Relaxed structures from a DFT study of N on O's site in amorphous In-Ga-Zn oxide (In:Ga:Zn = 3:1:1)

They can include metastable forms and reference structures, such as a clean host or a free molecule. Learned potentials proposed many of the starting structures, and made any amorphous part.

A periodic cell (Ga14In42NO97Zn14, charge -1), relaxed in r2SCAN:
168
Lattice="12.9744 0 0 0 12.9744 0 0 0 12.9744" pbc="T T T"
Ga 11.841 4.111 0.001
Ga 10.596 7.95 0.018
O 2.908 7.829 0.195
O 1.492 0.694 0.373
O 9.927 4.169 0.511
O 4.447 0.352 0.578
In 3.15 1.972 0.565
O 8.005 1.673 0.728
O 11.753 2.329 0.678
O 5.049 3.216 0.719
O 2.101 3.947 0.667
In 10.436 11.655 0.732
In 1.556 6.188 0.843
O 5.92 7.538 1.031
Zn 5.074 5.259 1.095
O 12.659 5.29 1.079
O 12.377 10.612 1.091
In 1.007 11.945 1.263
In 6.383 9.713 1.382
Zn 8.975 5.463 1.534
O 2.483 10.593 1.538
In 9.887 2.218 1.607
O 6.948 5.13 1.633
Zn 4.039 7.699 1.836
O 11.049 7.95 1.792
In 6.843 2.989 1.861
O 3.454 5.883 2.012
O 9.274 10.441 1.996
O 10.241 0.149 2.221
O 6.658 11.649 2.219
In 5.146 0.01 2.425
Zn 11.819 6.281 2.455
O 0.766 7.208 2.623
In 12.718 9.059 2.571
O 2.971 1.954 2.666
O 4.516 9.329 2.662
In 2.797 4.027 2.816
Zn 6.925 6.832 2.851
O 8.638 3.279 2.953
O 8.924 6.63 3.039
O 7.176 8.872 3.164
In 8.521 12.034 3.164
O 0.467 12.576 3.174
O 5.894 1.709 3.275
Ga 3.134 10.413 3.343
In 9.318 8.872 3.463
Zn 11.653 0.396 3.628
O 3.605 12.241 3.634
O 11.009 2.222 3.884
O 1.304 9.922 3.879
In 1.983 0.768 4.047
O 11.401 5.26 3.991
O 4.546 4.16 4.136
O 11.37 9.017 4.172
Zn 1.341 6.272 4.317
N 1.464 4.319 4.394
Zn 5.446 8.806 4.367
In 12.495 3.545 4.458
O 8.367 0.557 4.583
O 5.974 6.874 4.612
Ga 5.024 2.495 4.683
In 9.123 2.496 4.825
O 3.055 7.115 4.844
O 9.006 10.685 4.776
In 9.684 5.918 4.879
Ga 0.369 11.225 4.933
O 11.677 11.985 4.984
O 3.79 9.92 5.134
O 0.447 1.687 5.21
O 3.557 1.595 5.41
In 4.387 5.714 5.516
O 9.031 7.837 5.468
Zn 4.243 12.635 5.517
O 8.568 4.404 5.744
O 1.719 12.248 5.689
In 2.095 8.697 5.791
Zn 7.432 10.604 5.816
O 6.01 11.996 5.852
O 6.364 2.519 5.966
O 0.499 7.148 5.95
In 11.637 8.278 6.042
In 1.969 3.083 6.21
In 7.23 7.286 6.346
O 6.278 9.141 6.295
O 0.356 9.877 6.342
In 10.294 11.451 6.388
In 7.387 0.586 6.458
Ga 7.082 4.026 6.747
O 10.945 6.35 6.656
O 12.764 3.654 6.752
O 9.222 1.796 6.876
O 3.183 4.595 6.989
O 5.991 5.538 6.984
Zn 12.81 5.607 6.978
In 4.714 10.272 7.107
In 12.431 1.485 7.182
O 8.41 11.725 7.222
O 3.817 12.196 7.442
Ga 2.029 12.649 7.445
O 10.857 9.654 7.461
O 3.125 9.006 7.612
O 1.56 1.45 7.731
O 11.749 12.499 7.753
O 7.987 6.81 8.258
In 12.831 10.278 8.325
O 6.654 0.788 8.454
O 7.3 3.566 8.528
In 9.992 6.277 8.49
Ga 3.218 4.848 8.804
O 1.457 11.535 8.812
O 4.178 1.753 8.938
In 9.261 2.381 8.899
O 12.698 5.698 8.895
O 5.745 10.72 8.97
O 11.558 1.959 9.092
Ga 5.822 2.572 9.208
O 10.067 4.359 9.201
Ga 2.492 8.376 9.171
In 7.731 11.912 9.183
In 4.879 12.785 9.21
In 6.505 5.752 9.327
O 3.156 6.629 9.309
Zn 10.1 9.373 9.304
O 0.694 8.598 9.443
O 4.897 4.373 9.541
Zn 2.374 1.993 9.637
O 1.857 3.9 9.631
O 9.219 0.3 9.728
In 12.207 3.883 9.704
O 10.694 7.653 9.831
In 11.233 12.838 9.853
O 8.487 10.142 9.982
O 11.584 10.701 9.953
O 0.99 0.768 10.467
In 12.64 6.946 10.533
O 5.807 7.483 10.614
Ga 1.836 12.131 10.552
O 3.466 8.995 10.663
In 5.67 9.572 10.735
O 3.632 12.169 10.754
O 6.513 12.517 10.912
O 6.229 2.414 11.027
O 9.195 2.552 11.022
O 7.55 5.423 11.096
In 9.371 4.587 11.416
O 11.428 5.165 11.405
In 3.698 6.884 11.356
O 3.274 2.773 11.549
O 0.149 3.284 11.597
In 7.926 1.02 11.717
Ga 1.87 4.063 11.65
O 1.635 5.937 11.659
Ga 5.006 3.55 11.776
In 12.335 10.157 11.833
Ga 8.636 10.39 11.801
O 1.306 10.938 11.883
O 11.701 12.518 11.996
O 4.813 5.361 12.14
In 12.869 1.292 12.236
Zn 5.058 12.289 12.16
In 7.119 7.048 12.338
O 12.367 8.074 12.259
O 7.299 9.27 12.357
O 10.269 9.712 12.381
O 8.807 12.087 12.435
In 2.964 9.843 12.619
O 4.984 10.353 12.641
O 9.174 6.809 12.862

A periodic cell (Ga14In42NO97Zn14, charge -1), relaxed in HSE06:
168
Lattice="12.9744 0 0 0 12.9744 0 0 0 12.9744" pbc="T T T"
Ga 10.598 7.995 0.019
O 2.911 7.822 0.201
O 1.453 0.694 0.409
O 9.91 4.196 0.492
O 4.435 0.349 0.583
In 3.127 1.953 0.592
O 11.706 2.333 0.625
O 7.991 1.71 0.691
O 2.099 3.917 0.699
O 5.054 3.206 0.754
In 10.428 11.659 0.753
In 1.574 6.158 0.859
O 5.94 7.538 1.012
Zn 5.1 5.259 1.085
O 12.664 5.291 1.057
O 12.377 10.627 1.098
In 1.003 11.947 1.301
In 6.359 9.711 1.382
Zn 8.954 5.515 1.492
O 2.474 10.598 1.534
In 9.862 2.214 1.558
O 6.951 5.113 1.688
Zn 4.05 7.685 1.822
O 11.104 7.941 1.761
In 6.848 2.982 1.883
O 3.466 5.864 2.009
O 9.316 10.45 2.046
O 10.232 0.165 2.218
O 6.666 11.645 2.215
In 5.15 12.971 2.414
Zn 11.846 6.27 2.458
O 0.779 7.204 2.621
In 12.71 9.049 2.584
O 2.964 1.946 2.681
O 4.504 9.324 2.659
In 2.797 4.014 2.823
O 8.655 3.209 2.949
Zn 6.94 6.836 2.862
O 8.947 6.647 3.035
O 7.17 8.88 3.15
In 8.52 12.018 3.187
O 0.477 12.591 3.195
O 5.889 1.69 3.267
Ga 3.125 10.409 3.34
In 9.295 8.873 3.502
Zn 11.643 0.388 3.639
O 3.617 12.231 3.624
O 1.288 9.928 3.865
O 11.037 2.208 3.972
O 11.406 5.254 3.998
In 1.994 0.768 4.064
O 4.534 4.136 4.145
O 11.351 8.935 4.171
Zn 1.343 6.271 4.33
N 1.464 4.311 4.388
Zn 5.433 8.811 4.365
In 12.503 3.548 4.487
O 8.382 0.533 4.6
O 5.941 6.882 4.593
Ga 5.028 2.476 4.681
In 9.136 2.474 4.828
O 8.998 10.671 4.8
In 9.692 5.919 4.87
O 3.053 7.106 4.879
Ga 0.385 11.229 4.935
O 11.675 11.939 4.966
O 3.773 9.921 5.139
O 0.49 1.695 5.237
O 3.57 1.579 5.413
In 4.381 5.692 5.502
O 8.976 7.795 5.474
Zn 4.245 12.609 5.513
O 8.581 4.395 5.722
O 1.73 12.247 5.692
In 2.107 8.687 5.81
O 6.374 2.506 5.95
Zn 7.435 10.602 5.863
O 6.017 11.995 5.87
O 0.506 7.15 5.971
In 11.671 8.279 6.052
In 1.981 3.089 6.196
In 7.179 7.268 6.327
O 6.261 9.137 6.299
O 0.382 9.876 6.339
In 10.302 11.461 6.387
In 7.386 0.584 6.462
O 12.771 3.655 6.748
Ga 7.096 4.009 6.73
O 10.939 6.372 6.666
O 9.178 1.811 6.881
O 5.991 5.51 6.929
O 3.171 4.594 6.988
Zn 12.796 5.611 7.009
In 4.712 10.261 7.121
In 12.47 1.51 7.206
O 8.431 11.731 7.236
O 10.888 9.673 7.439
O 3.82 12.178 7.449
Ga 2.041 12.656 7.443
O 3.134 8.999 7.625
O 1.583 1.453 7.736
O 11.737 12.546 7.733
O 7.923 6.804 8.241
In 12.855 10.267 8.318
In 9.905 6.263 8.444
O 6.657 0.77 8.453
O 7.3 3.561 8.515
Ga 3.221 4.848 8.801
O 1.439 11.556 8.804
In 9.261 2.384 8.884
O 12.768 5.666 8.928
O 4.2 1.747 8.958
O 5.744 10.712 8.984
O 11.568 1.973 9.1
Ga 5.82 2.598 9.218
O 10.065 4.366 9.175
Ga 2.496 8.349 9.175
In 7.733 11.928 9.186
In 4.891 12.786 9.197
In 6.488 5.756 9.343
O 3.171 6.62 9.325
Zn 10.11 9.395 9.278
O 0.694 8.575 9.388
O 4.912 4.388 9.495
Zn 2.394 1.993 9.647
O 9.224 0.308 9.722
O 1.901 3.891 9.658
In 12.185 3.891 9.728
O 10.658 7.639 9.738
In 11.223 12.838 9.828
O 11.605 10.709 9.929
O 8.524 10.187 9.983
O 1.03 0.77 10.495
In 12.566 6.984 10.471
Ga 1.844 12.122 10.546
O 5.796 7.501 10.626
O 3.442 8.972 10.677
In 5.612 9.579 10.74
O 3.642 12.156 10.722
O 6.52 12.531 10.92
O 6.235 2.442 11.03
O 9.168 2.557 10.991
O 7.606 5.504 11.067
In 9.359 4.567 11.399
O 11.402 5.161 11.389
In 3.696 6.859 11.374
O 3.282 2.758 11.59
O 0.149 3.29 11.599
In 7.919 1.028 11.705
Ga 1.88 4.05 11.66
O 1.694 5.911 11.702
Ga 5.004 3.516 11.833
In 12.318 10.213 11.833
Ga 8.627 10.432 11.798
O 1.31 10.921 11.861
O 11.703 12.527 11.964
O 4.84 5.34 12.126
Zn 5.034 12.289 12.149
In 12.872 1.292 12.226
O 12.322 8.118 12.171
In 7.139 7.117 12.305
O 7.278 9.325 12.345
O 10.259 9.758 12.395
O 8.818 12.116 12.453
In 2.937 9.823 12.629
O 4.948 10.35 12.639
O 9.157 6.885 12.883
Ga 11.828 4.123 12.964
